Relaxed surfaces of CsAs2Pd4Zn2 (P4/mmm)

Miller indices refer to the conventional cell with roughly a = 4.2 Å, c = 10.2 Å. A slab's termination, or an adsorbate's site, needn't be the most stable one. Unless it was free, the lattice is the bulk crystal's, which may come from another functional.

A (001) slab (4 As, 2 Cs, 8 Pd and 4 Zn atoms), relaxed in r2SCAN+rVV10:
18
Lattice="5.705 0 0 0 5.705 0 0 0 27.2529" pbc="T T F"
Cs 0 0 8.456
As 2.853 0 10.442
As 0 2.853 10.442
Pd 1.426 1.426 11.928
Pd 4.279 1.426 11.928
Pd 1.426 4.279 11.928
Pd 4.279 4.279 11.928
Zn 0 0 13.627
Zn 2.853 0 13.626
Zn 0 2.853 13.626
Zn 2.853 2.853 13.626
Pd 1.426 1.426 15.325
Pd 4.279 1.426 15.325
Pd 1.426 4.279 15.325
Pd 4.279 4.279 15.325
As 2.853 0 16.811
As 0 2.853 16.811
Cs 2.853 2.853 18.797

A (001) slab with Cs beyond the crystal's formula (2 As, 2 Cs, 4 Pd and 2 Zn atoms), relaxed in r2SCAN+rVV10:
10
Lattice="4.0341 0 0 0 4.0341 0 0 0 27.2529" pbc="T T F"
Cs 0 0 8.53
As 2.017 2.017 10.467
Pd 2.017 0 11.952
Pd 0 2.017 11.952
Zn 0 0 13.626
Zn 2.017 2.017 13.626
Pd 2.017 0 15.301
Pd 0 2.017 15.301
As 2.017 2.017 16.786
Cs 0 0 18.723
